Relaxed surfaces of SrYFeCuO5 (P4mm)

Miller indices refer to the conventional cell with roughly a = 3.8 Å, c = 7.7 Å. A slab's termination, or an adsorbate's site, needn't be the most stable one. Unless it was free, the lattice is the bulk crystal's, which may come from another functional.

A (102) slab (8 Cu, 8 Fe, 40 O, 8 Sr and 8 Y atoms), relaxed in r2SCAN+U with the first 30 atoms held:
72
Lattice="7.6277 0 0 3.8139 10.8332 0 0 0 25.8823" pbc="T T F"
O 3.814 0.045 11.412
O 7.628 0.045 11.412
Sr 3.814 2.777 11.435
Sr 7.628 2.777 11.435
Cu 1.907 0.154 11.52
Cu 5.721 0.154 11.52
Fe 5.721 5.763 11.711
Fe 9.535 5.763 11.711
Y 3.814 8.463 11.703
Y 7.628 8.463 11.703
O 3.814 6.163 12.107
O 7.628 6.163 12.107
O 5.721 9.535 12.766
O 9.535 9.535 12.766
O 1.907 1.764 13.116
O 5.721 1.764 13.116
O 1.907 4.82 13.461
O 5.721 4.82 13.461
Sr 3.814 0.092 14.144
Sr 7.628 0.092 14.144
O 3.814 8.192 14.12
O 7.628 8.192 14.12
Cu 5.721 8.302 14.228
Cu 9.535 8.302 14.228
Fe 1.907 3.077 14.419
Fe 5.721 3.077 14.419
Y 3.814 5.778 14.411
Y 7.628 5.778 14.411
O 3.814 3.477 14.815
O 7.628 3.477 14.815
O 5.721 6.782 8.08
O 9.535 6.782 8.08
O 5.721 10.255 8.235
O 9.535 10.255 8.235
O 3.814 2.759 8.619
O 7.628 2.759 8.619
Cu 1.907 2.79 8.834
Cu 5.721 2.79 8.834
Sr 3.814 5.583 8.809
Sr 7.628 5.583 8.809
Fe 5.721 8.395 8.924
Fe 9.535 8.395 8.924
Y 3.814 0.207 8.985
Y 7.628 0.207 8.985
O 3.814 8.789 9.463
O 7.628 8.789 9.463
O 1.907 1.464 10.19
O 5.721 1.464 10.19
O 1.907 4.424 10.428
O 5.721 4.425 10.428
O 5.721 7.528 10.877
O 9.535 7.528 10.877
O 5.721 6.863 15.562
O 9.535 6.863 15.562
O 1.907 1.834 15.941
O 5.721 1.834 15.941
O 5.721 9.726 16.246
O 9.535 9.726 16.246
Sr 3.814 8.185 16.689
Sr 7.628 8.185 16.689
O 3.814 5.555 16.821
O 7.628 5.555 16.821
Cu 5.721 5.467 16.94
Cu 9.535 5.467 16.94
Y 3.814 3.087 17.099
Y 7.628 3.087 17.099
Fe 1.907 0.479 17.206
Fe 5.721 0.479 17.206
O 3.814 0.779 17.737
O 7.628 0.779 17.737
O 1.907 3.826 17.884
O 5.721 3.826 17.884

A (110) slab (8 Cu, 8 Fe, 40 O, 8 Sr and 8 Y atoms), relaxed in r2SCAN+U with the first 28 atoms held:
72
Lattice="5.3936 0 0 0 15.3853 0 0 0 26.1873" pbc="T T F"
Sr 0 0 11.745
O 2.697 0.464 11.745
Fe 2.697 2.314 11.745
Y 0 4.226 11.745
Cu 2.697 5.889 11.745
Sr 0 7.692 11.745
O 2.697 8.156 11.745
Fe 2.697 10.006 11.745
Y 0 11.919 11.745
Cu 2.697 13.582 11.745
O 1.348 2.877 13.094
O 4.045 2.877 13.094
O 1.348 5.735 13.094
O 4.045 5.735 13.094
O 1.348 10.569 13.094
O 4.045 10.569 13.094
O 1.348 13.428 13.094
O 4.045 13.428 13.094
Sr 2.697 0 14.442
O 0 0.464 14.442
Fe 0 2.314 14.442
Y 2.697 4.226 14.442
Cu 0 5.889 14.442
Sr 2.697 7.692 14.442
O 0 8.156 14.442
Fe 0 10.006 14.442
Y 2.697 11.919 14.442
Cu 0 13.582 14.442
O 1.338 2.422 7.888
O 4.055 2.422 7.888
O 1.341 5.601 7.901
O 4.052 5.601 7.901
Y 2.697 4.066 8.696
Sr 2.697 7.333 8.88
Sr 2.697 0.722 9.014
Fe 0 2.343 9.001
Cu 0 5.732 9.066
O 0 8.053 9.134
Cu 0 14.001 9.069
O 0 0.436 9.298
Y 2.697 12.079 9.299
Fe 0 9.782 9.419
O 1.409 10.644 10.316
O 3.985 10.644 10.316
O 1.351 13.336 10.338
O 4.043 13.336 10.338
O 1.325 2.804 10.413
O 4.068 2.804 10.413
O 1.299 5.716 10.471
O 4.094 5.716 10.471
O 1.398 13.409 15.717
O 3.996 13.409 15.717
O 1.346 5.643 15.849
O 4.048 5.643 15.849
O 1.371 10.496 15.774
O 4.022 10.496 15.774
O 1.288 2.952 15.871
O 4.105 2.952 15.871
Fe 2.697 2.089 16.768
Y 0 4.387 16.889
O 2.697 8.128 16.89
O 2.697 0.36 17.054
Cu 2.697 6.309 17.118
Cu 2.697 13.424 17.122
Sr 0 8.415 17.173
Fe 2.697 10.035 17.186
Sr 0 15.025 17.307
Y 0 11.759 17.491
O 1.358 10.114 18.299
O 4.035 10.114 18.299
O 1.355 13.293 18.286
O 4.038 13.293 18.286

A (101) slab (8 Cu, 8 Fe, 40 O, 8 Sr and 8 Y atoms), relaxed in r2SCAN+U with the first 26 atoms held:
72
Lattice="7.6277 0 0 0 8.5862 0 0 0 29.0679" pbc="T T F"
Cu 1.907 4.429 12.025
Cu 5.721 4.429 12.025
O 1.907 0.883 12.395
O 5.721 0.883 12.395
Y 0 2.092 12.994
Y 3.814 2.092 12.994
O 1.907 6.461 13.032
O 5.721 6.461 13.032
O 1.907 3.444 13.665
O 5.721 3.444 13.665
Fe 1.907 8.118 13.853
Fe 5.721 8.118 13.853
O 0 0.036 14.103
O 3.814 0.036 14.103
Sr 0 5.198 14.534
Sr 3.814 5.198 14.534
O 0 2.597 15.373
O 3.814 2.597 15.373
Cu 1.907 2.735 15.442
Cu 5.721 2.735 15.442
O 1.907 7.775 15.812
O 5.721 7.775 15.812
Y 0 0.398 16.411
Y 3.814 0.398 16.411
O 1.907 4.767 16.449
O 5.721 4.767 16.449
Sr 0 0.178 8.271
O 0 6.21 8.306
O 3.814 5.788 8.567
Cu 1.918 6.147 8.627
Cu 5.709 6.147 8.627
O 1.86 2.62 8.992
O 5.767 2.619 8.992
Y 3.814 3.717 9.541
Y 0 3.768 9.647
O 1.777 8.106 9.722
O 5.85 8.106 9.722
O 1.803 5.179 10.283
O 5.824 5.179 10.283
Fe 1.948 1.244 10.421
Fe 5.679 1.244 10.421
O 0 1.703 10.661
O 3.814 1.7 10.711
Sr 3.814 6.946 10.996
Sr 0 6.907 11.232
O 3.814 4.261 11.843
O 0 4.235 11.964
O 1.895 1.738 17.093
O 5.733 1.738 17.093
Fe 1.884 6.425 17.255
Fe 5.743 6.425 17.255
O 3.814 6.925 17.523
O 0 6.963 17.552
Sr 3.814 3.536 17.887
Sr 0 3.424 18.096
O 0 0.871 18.756
O 3.814 0.929 18.755
Cu 1.895 0.997 18.904
Cu 5.733 0.997 18.904
O 1.879 6.076 19.179
O 5.749 6.076 19.179
O 2.086 3.214 19.814
O 5.542 3.214 19.814
Y 3.814 7.278 19.779
Y 0 7.45 19.871
O 2.034 8.519 20.521
O 5.593 8.519 20.521
Fe 1.892 4.857 20.603
Fe 5.735 4.857 20.603
Sr 3.814 1.874 21.019
O 0 5.306 21.028
O 3.814 5.295 21.079

A (103) slab (10 Cu, 10 Fe, 50 O, 10 Sr and 10 Y atoms, net moment 0.6 μB), relaxed in r2SCAN+U with the first 28 atoms held:
90
Lattice="7.6277 0 0 0 13.7872 0 0 0 26.2842" pbc="T T F"
Cu 1.907 1.703 11.264
Cu 5.721 1.703 11.264
Sr 0 4.292 11.696
Sr 3.814 4.292 11.696
O 1.907 9.062 11.956
O 5.721 9.062 11.956
O 1.907 0.035 12.2
O 5.721 0.035 12.2
Fe 1.907 7.166 12.553
Fe 5.721 7.166 12.553
O 0 7.48 13.02
O 3.814 7.48 13.02
O 1.907 2.968 13.146
O 5.721 2.968 13.146
Y 0 9.815 13.076
Y 3.814 9.815 13.076
O 0 12.24 13.264
O 3.814 12.24 13.264
Cu 1.907 12.326 13.392
Cu 5.721 12.326 13.392
Sr 0 1.127 13.824
Sr 3.814 1.127 13.824
O 1.907 5.897 14.084
O 5.721 5.897 14.084
O 1.907 10.657 14.328
O 5.721 10.657 14.328
Fe 1.907 4 14.681
Fe 5.721 4 14.681
O 1.907 1.619 7.92
O 5.721 1.619 7.92
Fe 1.907 13.71 8.576
Fe 5.721 13.71 8.576
O 0 0.019 8.752
O 3.814 0.019 8.752
Y 0 2.397 8.868
Y 3.814 2.397 8.868
O 0 4.804 8.904
O 3.814 4.804 8.904
Cu 1.907 4.872 9.112
Cu 5.721 4.871 9.112
O 1.907 8.845 9.128
O 5.721 8.845 9.128
Sr 0 7.5 9.677
Sr 3.814 7.5 9.677
O 1.907 12.271 9.78
O 5.721 12.271 9.78
O 1.907 3.248 10.181
O 5.721 3.248 10.181
Fe 1.907 10.223 10.291
Fe 5.721 10.223 10.291
O 0 10.627 10.876
O 3.814 10.627 10.876
Y 0 12.89 10.927
Y 3.814 12.89 10.927
O 1.907 6.107 11.022
O 5.721 6.107 11.022
O 0 1.628 11.085
O 3.814 1.628 11.085
O 0.001 4.319 15.204
O 3.813 4.319 15.204
Y 0.005 6.649 15.204
Y 3.809 6.649 15.204
O 3.818 9.032 15.362
O 7.624 9.032 15.362
Cu 1.907 9.178 15.548
O 1.907 13.487 15.471
O 5.721 13.49 15.469
Cu 5.721 9.191 15.558
O 1.907 2.582 16.004
O 5.721 2.589 16.015
Sr 0.006 11.727 16.015
Sr 3.808 11.727 16.015
O 1.907 7.454 16.536
O 5.721 7.461 16.555
Fe 1.907 0.925 16.846
Fe 5.721 0.927 16.844
Y 0.006 3.509 17.349
Y 3.808 3.509 17.349
O -0.001 1.107 17.438
O 3.814 1.107 17.438
O 1.907 10.321 17.391
O 5.721 10.308 17.391
O 3.839 5.964 17.513
O 7.602 5.964 17.513
Cu 1.907 5.887 17.645
Cu 5.721 5.9 17.617
Sr 0.006 8.826 17.853
Sr 3.808 8.826 17.853
O 1.907 4.128 18.287
O 5.721 4.172 18.282

A (103) slab (10 Cu, 10 Fe, 50 O, 10 Sr and 10 Y atoms, net moment 0.8 μB), relaxed in r2SCAN+U with the first 28 atoms held:
90
Lattice="7.6277 0 0 0 13.7872 0 0 0 26.2842" pbc="T T F"
Cu 1.907 1.703 11.264
Cu 5.721 1.703 11.264
Sr 0 4.292 11.696
Sr 3.814 4.292 11.696
O 1.907 9.062 11.956
O 5.721 9.062 11.956
O 1.907 0.035 12.2
O 5.721 0.035 12.2
Fe 1.907 7.166 12.553
Fe 5.721 7.166 12.553
O 0 7.48 13.02
O 3.814 7.48 13.02
O 1.907 2.968 13.146
O 5.721 2.968 13.146
Y 0 9.815 13.076
Y 3.814 9.815 13.076
O 0 12.24 13.264
O 3.814 12.24 13.264
Cu 1.907 12.326 13.392
Cu 5.721 12.326 13.392
Sr 0 1.127 13.824
Sr 3.814 1.127 13.824
O 1.907 5.897 14.084
O 5.721 5.897 14.084
O 1.907 10.657 14.328
O 5.721 10.657 14.328
Fe 1.907 4 14.681
Fe 5.721 4 14.681
O 5.721 1.641 7.918
O 1.907 1.713 7.905
Fe 1.907 13.671 8.479
Fe 5.721 13.729 8.587
O 3.878 0.033 8.762
O 7.563 0.033 8.762
Y 0.017 2.372 8.846
Y 3.797 2.372 8.846
O 0 4.831 8.932
O 3.814 4.831 8.932
Cu 1.907 4.869 9.15
O 1.907 8.86 9.124
O 5.721 8.857 9.122
Cu 5.721 4.867 9.153
Sr 0.002 7.544 9.699
Sr 3.812 7.544 9.699
O 1.907 12.225 9.806
O 5.721 12.264 9.778
O 1.907 3.271 10.213
O 5.721 3.265 10.203
Fe 1.907 10.246 10.287
Fe 5.721 10.239 10.285
O 3.826 10.615 10.887
O 7.615 10.615 10.887
Y 0.009 12.885 10.897
Y 3.805 12.885 10.897
O 1.907 6.115 11.02
O 5.721 6.115 11.021
O 0.002 1.632 11.099
O 3.812 1.632 11.099
O 0 4.322 15.206
O 3.814 4.322 15.206
Y 0 6.649 15.198
Y 3.814 6.649 15.198
O 0 9.032 15.369
O 3.814 9.032 15.369
O 1.907 13.487 15.486
O 5.721 13.486 15.488
Cu 1.907 9.19 15.558
Cu 5.721 9.19 15.558
O 1.907 2.589 16.014
O 5.721 2.589 16.014
Sr 0 11.731 16.012
Sr 3.814 11.731 16.012
O 1.907 7.455 16.547
O 5.721 7.455 16.547
Fe 1.907 0.93 16.854
Fe 5.721 0.93 16.855
Y 0 3.514 17.349
Y 3.814 3.514 17.349
O 0 1.118 17.449
O 3.814 1.118 17.449
O 1.907 10.311 17.395
O 5.721 10.311 17.395
O 0 5.966 17.518
O 3.814 5.966 17.518
Cu 1.907 5.9 17.625
Cu 5.721 5.9 17.625
Sr 0 8.827 17.857
Sr 3.814 8.827 17.857
O 1.907 4.165 18.285
O 5.721 4.165 18.285

A (100) slab (12 Cu, 12 Fe, 60 O, 12 Sr and 12 Y atoms), relaxed in r2SCAN+U with the first 56 atoms held:
108
Lattice="7.6277 0 0 0 15.3853 0 0 0 26.8416" pbc="T T F"
O 1.907 0.464 11.514
O 5.721 0.464 11.514
Fe 1.907 2.314 11.514
Fe 5.721 2.314 11.514
O 0 2.877 11.514
O 3.814 2.877 11.514
O 0 5.735 11.514
O 3.814 5.735 11.514
Cu 1.907 5.889 11.514
Cu 5.721 5.889 11.514
O 1.907 8.156 11.514
O 5.721 8.156 11.514
Fe 1.907 10.006 11.514
Fe 5.721 10.006 11.514
O 0 10.569 11.514
O 3.814 10.569 11.514
O 0 13.428 11.514
O 3.814 13.428 11.514
Cu 1.907 13.582 11.514
Cu 5.721 13.582 11.514
Sr 0 0 13.421
Sr 3.814 0 13.421
O 1.907 2.877 13.421
O 5.721 2.877 13.421
Y 0 4.226 13.421
Y 3.814 4.226 13.421
O 1.907 5.735 13.421
O 5.721 5.735 13.421
Sr 0 7.692 13.421
Sr 3.814 7.692 13.421
O 1.907 10.569 13.421
O 5.721 10.569 13.421
Y 0 11.919 13.421
Y 3.814 11.919 13.421
O 1.907 13.428 13.421
O 5.721 13.428 13.421
O 1.907 0.464 15.328
O 5.721 0.464 15.328
Fe 1.907 2.314 15.328
Fe 5.721 2.314 15.328
O 0 2.877 15.328
O 3.814 2.877 15.328
O 0 5.735 15.328
O 3.814 5.735 15.328
Cu 1.907 5.889 15.328
Cu 5.721 5.889 15.328
O 1.907 8.156 15.328
O 5.721 8.156 15.328
Fe 1.907 10.006 15.328
Fe 5.721 10.006 15.328
O 0 10.569 15.328
O 3.814 10.569 15.328
O 0 13.428 15.328
O 3.814 13.428 15.328
Cu 1.907 13.582 15.328
Cu 5.721 13.582 15.328
O 0 2.95 7.733
O 3.814 2.95 7.733
Cu 1.907 6.151 7.71
Cu 5.721 6.151 7.71
O 0 6.216 7.809
O 3.814 6.216 7.809
Fe 1.907 2.367 7.919
Fe 5.721 2.367 7.919
O 1.907 0.621 8.235
O 5.721 0.621 8.235
Y 0 4.361 9.514
Y 3.814 4.361 9.514
Sr 0 15.346 9.542
Sr 3.814 15.346 9.542
O 1.907 6.006 9.615
O 5.721 6.006 9.615
O 1.907 10.362 9.582
O 5.721 10.362 9.582
O 1.907 13.187 9.599
O 5.721 13.187 9.599
O 1.907 3.186 9.698
O 5.721 3.186 9.698
Y 0 11.855 9.749
Y 3.814 11.855 9.749
Sr 0 7.859 9.766
Sr 3.814 7.859 9.766
Sr 0 0.167 17.076
Sr 3.814 0.167 17.076
Y 0 4.163 17.093
Y 3.814 4.163 17.093
O 1.907 10.879 17.143
O 5.721 10.879 17.143
O 1.907 5.494 17.243
O 5.721 5.494 17.243
O 1.907 13.699 17.227
O 5.721 13.699 17.227
O 1.907 2.669 17.26
O 5.721 2.669 17.26
Sr 0 7.653 17.3
Sr 3.814 7.653 17.3
Y 0 12.054 17.327
Y 3.814 12.054 17.327
O 1.907 8.313 18.606
O 5.721 8.313 18.606
Fe 1.907 10.06 18.922
Fe 5.721 10.06 18.922
O 0 13.909 19.033
O 3.814 13.909 19.033
O 0 10.643 19.108
O 3.814 10.643 19.108
Cu 1.907 13.843 19.132
Cu 5.721 13.843 19.132
